Relaxed structures from a DFT study of these cases:
- MoCl5 adsorbed on a full inhibitor layer of hexanethiol (bound by HexSH + OH* → C6H13S* + H2O; 4.5 per nm²) on amorphous Al2O3 with 7.2 OH per nm²
- the reaction [C6H13S]* + MoCl5 → Cl* + [C6H13S]MoCl4 at a full inhibitor layer of hexanethiol (bound by HexSH + OH* → C6H13S* + H2O; 4.5 per nm²) on amorphous Al2O3 with 7.2 OH per nm²
- the reaction MoCl5 → MoCl4* + Cl* at a full inhibitor layer of hexanethiol (bound by HexSH + OH* → C6H13S* + H2O; 4.5 per nm²) on amorphous Al2O3 with 7.2 OH per nm²
- the reaction O-H* + MoCl5 → O-MoCl4* + HCl at a full inhibitor layer of hexanethiol (bound by HexSH + OH* → C6H13S* + H2O; 4.5 per nm²) on amorphous Al2O3 with 7.2 OH per nm²
- MoCl5 adsorbed on a full inhibitor layer of hexanethiol (bound by HexSH + OH* → C6H13S* + H2O; 4.5 per nm²), less one molecule per cell, on amorphous Al2O3 with 7.2 OH per nm²
- the reaction [C6H13S]* + MoCl5 → Cl* + [C6H13S]MoCl4 at a full inhibitor layer of hexanethiol (bound by HexSH + OH* → C6H13S* + H2O; 4.5 per nm²), less one molecule per cell, on amorphous Al2O3 with 7.2 OH per nm²
- the reaction MoCl5 → MoCl4* + Cl* at a full inhibitor layer of hexanethiol (bound by HexSH + OH* → C6H13S* + H2O; 4.5 per nm²), less one molecule per cell, on amorphous Al2O3 with 7.2 OH per nm²
- the reaction O-H* + MoCl5 → O-MoCl4* + HCl at a full inhibitor layer of hexanethiol (bound by HexSH + OH* → C6H13S* + H2O; 4.5 per nm²), less one molecule per cell, on amorphous Al2O3 with 7.2 OH per nm²

They can include metastable forms and reference structures, such as a clean host or a free molecule. Learned potentials proposed many of the starting structures, and made any amorphous part.

A slab (Al36C24Cl5H62MoO57S4, net moment 1 μB), relaxed in r2SCAN+rVV10 with the first 52 atoms held:
189
Lattice="10.3634 0 0 -0.0736 10.699 0 0 0 32.5" pbc="T T F"
H 0.559 4.656 6
H 9.607 0.713 6.199
H 5.632 10.403 6.731
O 0.467 5.129 6.829
O 9.748 10.666 6.761
H 9.216 6.821 7.071
O 5.081 10.394 7.52
H 5.85 3.325 7.611
H 1.074 0.032 7.696
O 8.667 6.339 7.703
O 9.895 2.857 7.856
O 7.309 9.059 7.923
O 7.394 1.112 8.008
O 5.21 2.731 8.013
O 2.407 3.369 8.13
Al 9.449 4.684 8.081
Al 1.776 5.05 8.104
O 2.843 6.349 8.106
Al 8.641 10.293 8.097
O 1.708 0.529 8.281
Al 1.059 2.227 8.485
Al 5.694 1.061 8.626
O 7.882 4.029 8.639
O 9.609 8.793 8.656
Al 8.473 2.212 8.85
Al 5.698 9.097 8.78
Al 8.071 7.672 8.858
O 3.776 9.044 9.201
Al 3.864 3.176 9.336
O 0.419 4.942 9.326
O 9.387 0.712 9.424
Al 3.141 7.388 9.432
O 4.031 1.361 9.509
O 6.329 7.542 9.528
Al 2.936 10.63 9.5
O 5.972 10.427 9.972
Al 6.879 4.149 10.114
O 0.801 2.328 10.245
O 5.134 4.168 10.174
Al 10.305 8.272 10.16
O 1.593 7.613 10.329
O 9.011 7.104 10.36
O 7.605 2.534 10.503
O 2.728 4.054 10.619
Al 0.226 0.58 10.739
O 4.096 6.629 10.674
Al 0.954 4.024 10.781
O 1.936 10.629 10.955
O 7.274 5.504 11.122
Al 5.875 6.843 11.183
O 9.971 9.604 11.252
Al 4.009 4.947 11.604
Al 8.891 5.933 11.7
Al 5.905 10.102 11.651
O 10.035 4.525 11.925
Al 1.98 7.221 12.037
Al 8.051 1.857 12.087
O 9.75 1.292 12.243
O 6.425 8.46 12.216
O 6.866 0.625 12.558
O 2.474 5.626 12.563
O 5.217 6.003 12.638
O 4.434 10.511 12.609
O 4.543 3.57 12.737
O 0.307 7.432 12.656
Al 2.576 10.413 12.681
Al 10.111 9.106 12.893
O 2.762 8.521 12.952
O 7.709 3.168 13.195
O 2.329 1.416 13.338
O 8.624 5.981 13.46
O 0.908 10.194 13.564
Al 0.405 1.187 13.757
Al 3.529 2.596 13.816
Al 6.055 3.42 13.77
Al 9.512 4.382 13.802
Al 7.113 8.463 13.936
Al 5.581 0.379 13.981
O 8.872 8.609 14.005
O 0.229 2.92 14.321
Al 2.23 5.297 14.301
Al 5.151 6.172 14.356
Al 9.873 6.978 14.447
O 5.131 1.977 14.48
O 0.524 5.498 14.518
H 1.15 3.251 14.642
Al 2.716 8.196 14.708
O 2.622 3.704 14.783
O 6.732 10.038 14.765
O 5.998 4.726 14.929
O 3.434 6.561 14.874
O 6.429 7.208 14.913
O 9.487 0.875 15.058
O 1.002 8.01 15.259
O 8.641 4.158 15.401
S 3.847 9.884 15.63
Al 7.494 5.547 15.721
H 0.668 8.813 15.68
Al 8.117 0.018 15.791
Al 9.199 2.555 15.902
O 8.889 6.733 15.972
H 2.813 1.282 16.06
O 7.583 1.682 16.293
H 8.629 7.54 16.48
H 1.696 10.631 16.483
C 2.787 0.311 16.56
H 0.634 4.789 16.947
H 7.027 1.933 17.039
H 5.336 0.463 17.48
H 0.248 8.731 17.536
S 8.289 9.36 17.531
H 4.629 2.07 17.689
S 0.113 2.542 17.704
S 6.596 5.291 17.792
H 0.067 10.491 17.797
C 0.621 4.303 17.923
C 3.254 0.445 17.995
H 2.739 3.919 18
C 4.646 1.051 18.102
C 10.054 9.504 18.072
H 2.527 1.085 18.508
H 10.215 4.786 18.528
H 8.675 6.292 18.508
H 3.157 10.164 18.483
C 1.969 4.396 18.62
H 2.238 5.459 18.688
C 7.733 6.041 19
H 7.283 1.135 19.115
H 6.509 2.724 19.174
H 7.277 6.982 19.33
Cl 4.427 7.784 19.385
C 5.176 1.066 19.524
C 10.241 9.275 19.564
C 6.537 1.734 19.653
H 0.943 9.054 19.714
H 5.257 0.036 19.882
H 8.427 4.192 19.852
H 9.702 8.373 19.875
H 1.745 2.725 19.966
C 1.976 3.796 20.02
H 0.037 0.666 20.052
H 4.119 3.657 20.088
H 4.455 1.566 20.178
C 7.956 5.121 20.193
C 9.859 10.454 20.446
H 8.778 10.619 20.401
H 1.164 4.251 20.601
H 6.982 4.835 20.607
C 3.304 3.993 20.741
H 3.466 5.063 20.894
H 9.798 6.008 20.899
C 6.967 1.886 21.103
H 7.985 2.268 21.185
C 8.795 5.774 21.283
Cl 6.723 8.845 21.347
H 6.926 0.922 21.618
H 6.304 2.572 21.635
H 8.343 6.733 21.56
Mo 4.528 8.11 21.616
Cl 2.316 7.381 21.778
H 3.23 2.198 21.929
H 1.013 10.012 21.896
C -0.061 10.239 21.888
C 3.388 3.273 22.085
H 0.185 1.632 22.327
H 9.459 3.988 22.3
H 9.807 9.35 22.3
H 4.402 3.374 22.484
C 8.913 4.911 22.534
Cl 3.936 10.064 22.533
C 10.124 0.736 22.796
H 1.363 3.646 22.792
H 7.909 4.594 22.845
H 9.047 0.916 22.878
Cl 5.236 6.382 22.851
C 2.395 3.782 23.122
H 2.541 4.848 23.312
H 0.228 5.954 23.38
C 9.592 5.633 23.69
H 9.032 6.549 23.911
H 1.444 0.416 24.123
H 2.506 3.251 24.069
C 0.36 0.55 24.182
H 10.26 3.864 24.747
H 10.236 10.364 24.671
H 0.164 1.409 24.827
C 9.688 4.773 24.942
H 8.695 4.47 25.286
H 10.177 5.305 25.76

A slab (Al36C24Cl5H62MoO57S4, net moment 1.6 μB), relaxed in r2SCAN+rVV10 with the first 52 atoms held:
189
Lattice="10.3634 0 0 -0.0736 10.699 0 0 0 32.5" pbc="T T F"
H 0.559 4.656 6
H 9.607 0.713 6.199
H 5.632 10.403 6.731
O 0.467 5.129 6.829
O 9.748 10.666 6.761
H 9.216 6.821 7.071
O 5.081 10.394 7.52
H 5.85 3.325 7.611
H 1.074 0.032 7.696
O 8.667 6.339 7.703
O 9.895 2.857 7.856
O 7.309 9.059 7.923
O 7.394 1.112 8.008
O 5.21 2.731 8.013
O 2.407 3.369 8.13
Al 9.449 4.684 8.081
Al 1.776 5.05 8.104
O 2.843 6.349 8.106
Al 8.641 10.293 8.097
O 1.708 0.529 8.281
Al 1.059 2.227 8.485
Al 5.694 1.061 8.626
O 7.882 4.029 8.639
O 9.609 8.793 8.656
Al 8.473 2.212 8.85
Al 5.698 9.097 8.78
Al 8.071 7.672 8.858
O 3.776 9.044 9.201
Al 3.864 3.176 9.336
O 0.419 4.942 9.326
O 9.387 0.712 9.424
Al 3.141 7.388 9.432
O 4.031 1.361 9.509
O 6.329 7.542 9.528
Al 2.936 10.63 9.5
O 5.972 10.427 9.972
Al 6.879 4.149 10.114
O 0.801 2.328 10.245
O 5.134 4.168 10.174
Al 10.305 8.272 10.16
O 1.593 7.613 10.329
O 9.011 7.104 10.36
O 7.605 2.534 10.503
O 2.728 4.054 10.619
Al 0.226 0.58 10.739
O 4.096 6.629 10.674
Al 0.954 4.024 10.781
O 1.936 10.629 10.955
O 7.274 5.504 11.122
Al 5.875 6.843 11.183
O 9.971 9.604 11.252
Al 4.009 4.947 11.604
Al 8.887 5.927 11.695
Al 5.903 10.103 11.651
O 10.033 4.524 11.919
Al 1.988 7.231 12.042
Al 8.053 1.858 12.084
O 9.751 1.297 12.241
O 6.418 8.461 12.215
O 6.865 0.628 12.554
O 2.48 5.632 12.561
O 5.218 6.004 12.638
O 4.435 10.51 12.618
O 4.546 3.567 12.731
O 0.322 7.447 12.676
Al 2.573 10.419 12.687
Al 10.111 9.118 12.901
O 2.758 8.529 12.972
O 7.708 3.174 13.182
O 2.338 1.424 13.34
O 8.626 5.978 13.454
O 0.908 10.208 13.559
Al 0.408 1.198 13.754
Al 3.538 2.6 13.822
Al 6.058 3.429 13.758
Al 9.519 4.378 13.794
Al 7.111 8.466 13.93
Al 5.584 0.387 13.976
O 8.865 8.609 13.999
O 0.249 2.928 14.316
Al 2.238 5.306 14.298
Al 5.151 6.181 14.356
Al 9.881 6.976 14.43
O 5.144 1.985 14.484
O 0.527 5.489 14.492
H 1.17 3.262 14.629
Al 2.699 8.208 14.731
O 2.638 3.716 14.785
O 6.734 10.047 14.759
O 5.998 4.73 14.919
O 3.436 6.573 14.874
O 6.439 7.209 14.912
O 9.475 0.91 15.044
O 0.994 7.987 15.287
O 8.64 4.144 15.387
Al 7.497 5.541 15.706
S 3.828 9.888 15.665
Al 8.121 0.034 15.778
Al 9.225 2.567 15.922
O 8.913 6.695 15.956
H 0.663 8.55 15.999
H 2.71 1.238 16.126
O 7.634 1.675 16.374
H 8.744 7.477 16.529
C 2.745 0.268 16.629
H 1.667 10.542 16.581
H 0.629 4.82 16.761
H 7.04 1.941 17.084
S 8.3 9.295 17.43
H 5.328 0.449 17.567
H 4.593 2.056 17.665
S 0.184 2.636 17.71
H 2.831 3.993 17.719
C 0.713 4.404 17.763
S 6.597 5.257 17.769
C 3.24 0.423 18.054
C 4.618 1.063 18.139
H 2.395 5.625 18.207
C 2.119 4.567 18.323
H 0 4.934 18.399
H 8.65 6.322 18.472
H 3.176 10.144 18.548
H 2.503 1.044 18.577
H 0.019 9.8 18.586
H 9.3 0.43 18.727
C 9.332 10.043 18.763
C 7.747 5.979 18.98
H 7.207 1.065 19.083
H 6.589 2.713 19.22
H 7.256 6.863 19.395
C 5.122 1.179 19.567
C 6.541 1.712 19.67
H 8.636 4.147 19.669
C 2.237 4.199 19.797
H 2.057 3.124 19.93
H 4.396 4.075 19.902
H 5.088 0.189 20.033
H 4.448 1.816 20.149
C 8.095 5.001 20.092
H 9.01 8.4 20.102
C 8.866 9.485 20.095
H 7.788 9.655 20.199
H 1.437 4.711 20.349
H 3.741 5.656 20.263
C 3.573 4.584 20.422
H 7.172 4.601 20.523
Cl 2.036 8.047 20.567
Cl 5.243 8.182 20.625
H 9.795 6.164 20.729
C 7.031 1.761 21.109
H 0.314 9.944 21.145
H 8.019 2.216 21.188
C 8.923 5.67 21.18
H 9.516 0.486 21.272
C 9.601 10.103 21.273
H 7.081 0.758 21.538
H 8.33 6.468 21.645
H 6.344 2.338 21.731
H 9.996 3.906 21.79
C 3.623 4.281 21.915
Cl 2.711 0.245 21.951
Mo 3.653 8.953 22.026
H 3.5 3.202 22.074
H 5.78 4.269 22.175
C 9.408 4.708 22.257
H 2.759 4.755 22.396
H 5.037 5.832 22.47
C 4.899 4.756 22.596
H 9.389 8.419 22.574
C 9.154 9.489 22.593
H 8.55 4.219 22.735
H 8.059 9.562 22.669
H 0.713 5.936 22.804
H 9.933 1.508 23.207
C 10.258 5.409 23.309
Cl 5.294 9.79 23.43
H 4.884 4.546 23.667
Cl 2.898 7.629 23.658
H 9.658 6.186 23.797
H 0.506 9.99 23.794
C 9.782 10.118 23.833
H 1.067 3.68 23.895
C 9.519 0.895 24.011
H 8.436 1.05 24.02
C 0.456 4.46 24.357
H 9.443 9.564 24.714
H 9.921 1.281 24.95
H 10.016 3.962 24.905
H 1.079 4.986 25.083

A slab (Al36C24Cl5H62MoO57S4, net moment 1 μB), relaxed in r2SCAN+rVV10 with the first 52 atoms held:
189
Lattice="10.3634 0 0 -0.0736 10.699 0 0 0 32.5" pbc="T T F"
H 0.559 4.656 6
H 9.607 0.713 6.199
H 5.632 10.403 6.731
O 0.467 5.129 6.829
O 9.748 10.666 6.761
H 9.216 6.821 7.071
O 5.081 10.394 7.52
H 5.85 3.325 7.611
H 1.074 0.032 7.696
O 8.667 6.339 7.703
O 9.895 2.857 7.856
O 7.309 9.059 7.923
O 7.394 1.112 8.008
O 5.21 2.731 8.013
O 2.407 3.369 8.13
Al 9.449 4.684 8.081
Al 1.776 5.05 8.104
O 2.843 6.349 8.106
Al 8.641 10.293 8.097
O 1.708 0.529 8.281
Al 1.059 2.227 8.485
Al 5.694 1.061 8.626
O 7.882 4.029 8.639
O 9.609 8.793 8.656
Al 8.473 2.212 8.85
Al 5.698 9.097 8.78
Al 8.071 7.672 8.858
O 3.776 9.044 9.201
Al 3.864 3.176 9.336
O 0.419 4.942 9.326
O 9.387 0.712 9.424
Al 3.141 7.388 9.432
O 4.031 1.361 9.509
O 6.329 7.542 9.528
Al 2.936 10.63 9.5
O 5.972 10.427 9.972
Al 6.879 4.149 10.114
O 0.801 2.328 10.245
O 5.134 4.168 10.174
Al 10.305 8.272 10.16
O 1.593 7.613 10.329
O 9.011 7.104 10.36
O 7.605 2.534 10.503
O 2.728 4.054 10.619
Al 0.226 0.58 10.739
O 4.096 6.629 10.674
Al 0.954 4.024 10.781
O 1.936 10.629 10.955
O 7.274 5.504 11.122
Al 5.875 6.843 11.183
O 9.971 9.604 11.252
Al 4.009 4.947 11.604
Al 8.886 5.93 11.695
Al 5.907 10.103 11.651
O 10.033 4.53 11.917
Al 1.989 7.226 12.038
Al 8.054 1.857 12.085
O 9.751 1.291 12.243
O 6.422 8.462 12.22
O 6.873 0.622 12.559
O 2.478 5.63 12.563
O 5.219 6.006 12.637
O 4.441 10.512 12.614
O 4.552 3.568 12.729
O 0.325 7.447 12.679
Al 2.58 10.417 12.685
Al 10.114 9.12 12.899
O 2.763 8.525 12.961
O 7.71 3.173 13.184
O 2.34 1.422 13.336
O 8.625 5.984 13.455
O 0.915 10.205 13.557
Al 0.415 1.195 13.754
Al 3.541 2.598 13.815
Al 6.06 3.428 13.762
Al 9.521 4.384 13.791
Al 7.115 8.472 13.937
Al 5.592 0.384 13.981
O 8.869 8.613 13.996
O 0.243 2.93 14.292
Al 2.233 5.303 14.303
Al 5.15 6.18 14.355
Al 9.885 6.982 14.429
O 5.147 1.984 14.481
O 0.524 5.491 14.504
H 1.157 3.26 14.624
Al 2.702 8.202 14.718
O 2.64 3.713 14.774
O 6.745 10.049 14.779
O 6 4.733 14.921
O 3.438 6.57 14.873
O 6.439 7.21 14.915
O 9.5 0.903 15.066
O 1.001 7.989 15.284
O 8.641 4.158 15.385
S 3.831 9.89 15.621
Al 7.502 5.56 15.687
Al 8.138 0.031 15.8
Al 9.23 2.578 15.911
O 8.908 6.725 15.953
H 0.688 8.531 16.019
H 2.732 1.244 16.102
O 7.64 1.687 16.36
H 8.718 7.519 16.507
H 1.67 10.551 16.524
C 2.752 0.266 16.588
H 0.203 5.026 17.03
H 7.062 1.944 17.087
H 2.614 4.619 17.238
H 5.333 0.397 17.506
S 8.339 9.339 17.506
H 4.61 2.007 17.625
S 0.258 2.675 17.633
S 6.651 5.262 17.782
C 0.57 4.476 17.896
C 3.246 0.389 18.012
C 4.635 1.011 18.092
H 10.039 0.318 18.174
C 2.038 4.778 18.156
H 0.286 9.384 18.254
H 2.107 5.845 18.401
H 8.746 6.259 18.436
H 2.521 1.009 18.549
C 9.768 9.99 18.486
H 3.167 10.104 18.49
H -0.032 4.763 18.758
H 2.79 2.928 18.915
C 7.806 6.043 18.947
Cl 4.82 7.952 18.862
H 7.266 1.172 19.105
H 6.491 2.763 19.129
H 7.368 7.005 19.244
C 2.678 3.955 19.273
H 3.696 4.327 19.44
C 5.155 1.115 19.513
C 6.515 1.783 19.626
H 5.228 0.111 19.944
H 8.441 4.208 19.866
C 9.509 9.95 19.986
H 4.435 1.662 20.127
C 8.039 5.18 20.176
H 8.522 10.368 20.2
H 9.492 8.909 20.331
H 1.21 10.447 20.318
H 0.896 3.579 20.441
H 0.182 1.104 20.499
Cl 2.029 7.696 20.452
C 1.926 3.922 20.599
C 0.307 0.037 20.723
H 7.078 4.976 20.663
H 9.973 5.98 20.703
H 1.858 4.933 21.015
Mo 4.281 8.055 21.04
C 6.926 1.957 21.079
H 2.547 1.965 21.23
H 7.934 2.359 21.173
C 8.984 5.852 21.162
H 8.612 6.857 21.378
H 6.894 0.999 21.605
H 6.245 2.64 21.594
C 2.599 2.994 21.607
Cl 6.501 8.483 21.555
H 3.666 3.241 21.663
Cl 4.367 6.066 22.066
H 9.537 4.08 22.237
Cl 3.631 9.855 22.208
C 0.258 10.519 22.233
H 0.441 9.457 22.441
C 9.131 5.072 22.462
H 1.191 0.359 22.643
H 9.229 1.318 22.687
H 8.508 10.39 22.658
H 8.136 4.907 22.896
C 9.447 0.283 22.972
H 0.932 2.8 22.984
C 1.995 3.057 23.001
H 0.627 5.993 23.028
H 9.256 7.8 23.27
H 2.084 4.062 23.419
C 10.02 5.769 23.488
H 2.492 2.364 23.683
C 9.413 7.049 24.047
H 10.224 5.078 24.312
C 9.605 0.198 24.483
H 8.443 6.853 24.512
H 0.071 0.825 24.822
H 10.064 7.492 24.804
H 9.741 9.873 24.799
H 8.703 0.529 25.001

A slab (Al36C24H62O57S4), relaxed in r2SCAN+rVV10 with the first 52 atoms held:
183
Lattice="10.3634 0 0 -0.0736 10.699 0 0 0 32.5" pbc="T T F"
H 0.559 4.656 6
H 9.607 0.713 6.199
H 5.632 10.403 6.731
O 0.467 5.129 6.829
O 9.748 10.666 6.761
H 9.216 6.821 7.071
O 5.081 10.394 7.52
H 5.85 3.325 7.611
H 1.074 0.032 7.696
O 8.667 6.339 7.703
O 9.895 2.857 7.856
O 7.309 9.059 7.923
O 7.394 1.112 8.008
O 5.21 2.731 8.013
O 2.407 3.369 8.13
Al 9.449 4.684 8.081
Al 1.776 5.05 8.104
O 2.843 6.349 8.106
Al 8.641 10.293 8.097
O 1.708 0.529 8.281
Al 1.059 2.227 8.485
Al 5.694 1.061 8.626
O 7.882 4.029 8.639
O 9.609 8.793 8.656
Al 8.473 2.212 8.85
Al 5.698 9.097 8.78
Al 8.071 7.672 8.858
O 3.776 9.044 9.201
Al 3.864 3.176 9.336
O 0.419 4.942 9.326
O 9.387 0.712 9.424
Al 3.141 7.388 9.432
O 4.031 1.361 9.509
O 6.329 7.542 9.528
Al 2.936 10.63 9.5
O 5.972 10.427 9.972
Al 6.879 4.149 10.114
O 0.801 2.328 10.245
O 5.134 4.168 10.174
Al 10.305 8.272 10.16
O 1.593 7.613 10.329
O 9.011 7.104 10.36
O 7.605 2.534 10.503
O 2.728 4.054 10.619
Al 0.226 0.58 10.739
O 4.096 6.629 10.674
Al 0.954 4.024 10.781
O 1.936 10.629 10.955
O 7.274 5.504 11.122
Al 5.875 6.843 11.183
O 9.971 9.604 11.252
Al 4.009 4.947 11.604
Al 5.906 10.103 11.649
Al 8.892 5.93 11.697
O 10.032 4.521 11.921
Al 1.977 7.22 12.038
Al 8.057 1.862 12.085
O 9.751 1.287 12.249
O 6.43 8.465 12.209
O 6.864 0.636 12.549
O 2.468 5.623 12.56
O 5.215 6.001 12.64
O 4.437 10.512 12.612
O 4.546 3.565 12.732
O 0.308 7.431 12.66
Al 2.577 10.405 12.686
Al 10.106 9.1 12.893
O 2.759 8.517 12.959
O 7.717 3.175 13.193
O 2.334 1.407 13.348
O 8.622 5.978 13.451
O 0.906 10.186 13.564
Al 0.415 1.182 13.759
Al 3.534 2.593 13.817
Al 6.059 3.434 13.762
Al 9.495 4.376 13.798
Al 7.104 8.472 13.935
Al 5.589 0.393 13.97
O 8.867 8.605 14.009
O 0.228 2.918 14.311
Al 2.219 5.295 14.297
Al 5.151 6.186 14.362
O 5.143 1.988 14.485
O 0.514 5.493 14.524
Al 9.853 6.967 14.451
H 1.15 3.252 14.63
Al 2.698 8.185 14.716
O 2.619 3.701 14.771
O 6.745 10.065 14.756
O 6.007 4.736 14.925
O 3.419 6.554 14.874
O 6.385 7.258 14.917
O 9.523 0.871 15.088
O 0.986 8.006 15.292
O 8.648 4.14 15.41
S 3.848 9.872 15.616
H 0.64 8.82 15.68
Al 8.122 0.034 15.786
Al 7.481 5.486 15.798
Al 9.253 2.559 15.916
O 8.861 6.701 15.971
H 2.801 1.223 16.222
O 7.639 1.694 16.329
H 8.632 7.508 16.493
H 1.741 10.526 16.633
C 2.829 0.225 16.666
H 7.037 1.996 17.018
H 0.109 4.971 17.115
H 2.529 4.623 17.267
H 5.447 0.375 17.548
S 8.247 9.324 17.486
S 0.246 2.611 17.671
H 4.682 1.956 17.766
S 6.554 5.242 17.815
H 10.211 0.065 18.02
C 0.504 4.417 17.966
H 0.233 9.048 17.976
C 3.371 0.28 18.08
C 4.741 0.936 18.174
C 1.97 4.763 18.198
C 9.833 9.757 18.315
H 2.016 5.834 18.441
H 8.614 6.301 18.537
H 3.343 9.966 18.494
H 2.646 0.84 18.679
H 10.269 4.675 18.84
H 2.709 2.915 18.979
C 7.665 6.061 19.021
H 7.368 1.057 19.105
H 6.604 2.639 19.248
C 2.656 3.961 19.299
H 7.201 7.006 19.313
H 3.692 4.304 19.391
C 5.277 0.981 19.597
C 6.647 1.638 19.695
C 9.71 9.686 19.83
H 8.392 4.259 19.935
H 1.477 9.524 20.042
H 5.259 10.659 19.994
H 9.432 8.67 20.131
H 0.925 0.452 20.241
H 4.571 1.526 20.232
C 7.905 5.192 20.243
H 8.899 10.346 20.15
C 0.659 10.1 20.487
H 0.933 3.678 20.574
C 1.974 4.015 20.662
H 6.941 4.9 20.676
H 9.718 6.177 20.869
H 1.935 5.052 21.021
C 7.139 1.744 21.13
H 8.142 2.172 21.181
H 2.664 2.102 21.34
C 8.745 5.901 21.298
H 7.171 0.761 21.607
H 8.252 6.842 21.57
H 6.475 2.377 21.726
C 2.684 3.141 21.691
H 3.743 3.426 21.735
C 0.697 9.924 22.002
H 9.468 4.121 22.243
H 10.011 1.024 22.35
H 0.617 8.859 22.254
H 1.678 10.25 22.366
C 8.971 5.051 22.541
H 9 10.258 22.532
C 10.052 0.001 22.743
H 7.999 4.757 22.957
H 1.027 2.909 23.072
C 2.076 3.215 23.083
H 0.397 6.04 23.205
H 2.115 4.234 23.476
H 8.974 7.757 23.521
C 9.795 5.739 23.626
H 2.605 2.567 23.785
C 10.283 0.037 24.246
C 9.105 6.949 24.244
H 10.021 5.013 24.413
H 0.848 0.56 24.484
H 8.116 6.682 24.624
H 10.285 9.726 24.653
H 9.47 0.546 24.767
H 9.684 7.349 25.078

A slab (Al36C24H62O57S4), relaxed in r2SCAN+rVV10 with the first 52 atoms held:
183
Lattice="10.3634 0 0 -0.0736 10.699 0 0 0 32.5" pbc="T T F"
H 0.559 4.656 6
H 9.607 0.713 6.199
H 5.632 10.403 6.731
O 0.467 5.129 6.829
O 9.748 10.666 6.761
H 9.216 6.821 7.071
O 5.081 10.394 7.52
H 5.85 3.325 7.611
H 1.074 0.032 7.696
O 8.667 6.339 7.703
O 9.895 2.857 7.856
O 7.309 9.059 7.923
O 7.394 1.112 8.008
O 5.21 2.731 8.013
O 2.407 3.369 8.13
Al 9.449 4.684 8.081
Al 1.776 5.05 8.104
O 2.843 6.349 8.106
Al 8.641 10.293 8.097
O 1.708 0.529 8.281
Al 1.059 2.227 8.485
Al 5.694 1.061 8.626
O 7.882 4.029 8.639
O 9.609 8.793 8.656
Al 8.473 2.212 8.85
Al 5.698 9.097 8.78
Al 8.071 7.672 8.858
O 3.776 9.044 9.201
Al 3.864 3.176 9.336
O 0.419 4.942 9.326
O 9.387 0.712 9.424
Al 3.141 7.388 9.432
O 4.031 1.361 9.509
O 6.329 7.542 9.528
Al 2.936 10.63 9.5
O 5.972 10.427 9.972
Al 6.879 4.149 10.114
O 0.801 2.328 10.245
O 5.134 4.168 10.174
Al 10.305 8.272 10.16
O 1.593 7.613 10.329
O 9.011 7.104 10.36
O 7.605 2.534 10.503
O 2.728 4.054 10.619
Al 0.226 0.58 10.739
O 4.096 6.629 10.674
Al 0.954 4.024 10.781
O 1.936 10.629 10.955
O 7.274 5.504 11.122
Al 5.875 6.843 11.183
O 9.971 9.604 11.252
Al 4.009 4.947 11.604
Al 5.897 10.115 11.646
Al 8.895 5.926 11.696
O 10.028 4.503 11.918
Al 1.968 7.219 12.041
Al 8.057 1.87 12.084
O 6.433 8.484 12.182
O 9.749 1.289 12.253
O 6.846 0.663 12.533
O 2.459 5.619 12.554
O 5.22 5.993 12.645
O 4.434 10.519 12.625
O 4.547 3.576 12.744
O 0.29 7.417 12.655
Al 2.576 10.395 12.688
Al 10.091 9.087 12.896
O 2.749 8.511 12.972
O 7.725 3.19 13.198
O 2.343 1.398 13.358
O 8.606 5.942 13.445
O 0.902 10.174 13.552
Al 0.423 1.166 13.754
Al 3.538 2.594 13.823
Al 6.065 3.481 13.762
Al 9.478 4.338 13.787
Al 7.064 8.522 13.921
Al 5.595 0.428 13.964
O 8.839 8.58 14.004
O 0.247 2.892 14.325
Al 2.201 5.294 14.289
Al 5.144 6.236 14.368
Al 9.803 6.937 14.445
O 5.159 2.021 14.5
O 0.489 5.475 14.514
H 1.181 3.236 14.617
Al 2.679 8.184 14.734
O 6.77 10.135 14.743
O 2.61 3.7 14.771
O 6.057 4.797 14.941
O 3.386 6.542 14.88
O 6.173 7.471 14.907
O 9.544 0.839 15.097
O 0.95 7.982 15.292
O 8.69 4.048 15.434
S 3.84 9.872 15.647
Al 8.133 0.023 15.806
H 0.597 8.748 15.764
Al 9.347 2.497 15.949
Al 7.529 5.286 15.936
O 8.761 6.636 15.954
H 2.875 1.27 16.231
O 7.743 1.658 16.462
H 8.573 7.424 16.515
H 1.717 10.633 16.569
C 2.826 0.266 16.66
H 0.766 4.786 16.772
H 7.164 1.971 17.164
S 8.235 9.266 17.468
H 5.391 0.325 17.63
S 0.343 2.586 17.703
H 2.962 4.008 17.718
C 0.836 4.361 17.773
H 4.683 1.922 17.899
S 6.624 5.031 17.936
H 0.202 9.736 17.999
C 3.298 0.289 18.105
C 4.691 0.885 18.264
H 2.489 5.594 18.304
C 2.234 4.526 18.352
H 0.108 4.88 18.401
H 9.576 0.351 18.501
H 3.208 9.969 18.509
C 9.607 9.963 18.474
H 8.636 6.237 18.566
H 2.57 0.88 18.672
C 7.794 5.811 19.116
H 7.284 0.795 19.184
H 6.65 2.422 19.424
H 7.262 6.645 19.58
C 5.206 0.85 19.698
H 8.837 4.021 19.708
C 6.623 1.398 19.82
H 2.217 2.967 19.842
C 2.35 4.055 19.797
H 4.508 4.019 19.913
H 9.718 8.319 19.86
C 9.584 9.405 19.885
H 5.112 10.513 20.062
C 8.289 4.846 20.18
H 4.531 1.423 20.346
H 8.598 9.588 20.327
H 1.285 9.865 20.292
H 1.519 4.481 20.375
H 3.787 5.531 20.408
C 3.662 4.442 20.468
H 0.234 0.441 20.722
H 7.429 4.394 20.685
H 10.043 5.987 20.695
C 0.302 10.053 20.742
C 7.153 1.389 21.246
C 9.17 5.554 21.203
H 8.172 1.78 21.297
H 8.62 6.404 21.628
H 7.16 0.376 21.657
H 6.527 2.003 21.901
H 10.21 3.808 21.922
C 3.725 4.011 21.929
H 3.729 2.916 21.986
H 5.866 4.252 22.195
H 0.381 8.451 22.168
C 0.303 9.545 22.177
H 1.532 1.471 22.265
C 9.646 4.654 22.335
H 2.808 4.332 22.436
H 9.701 9.78 22.644
H 2.393 9.867 22.573
C 4.934 4.57 22.667
H 4.922 5.663 22.66
H 8.776 4.219 22.844
H 1.011 5.828 22.83
C 1.43 10.125 23.029
C 1.414 0.937 23.21
C 0.146 5.396 23.348
H 0.445 1.222 23.63
H 4.959 4.242 23.708
H 9.943 6.246 23.747
H 2.189 1.301 23.887
H 1.418 9.642 24.011
H 1.212 3.672 24.116
C 0.621 4.511 24.491
H 10.136 4.094 25.04
H 1.238 5.064 25.201
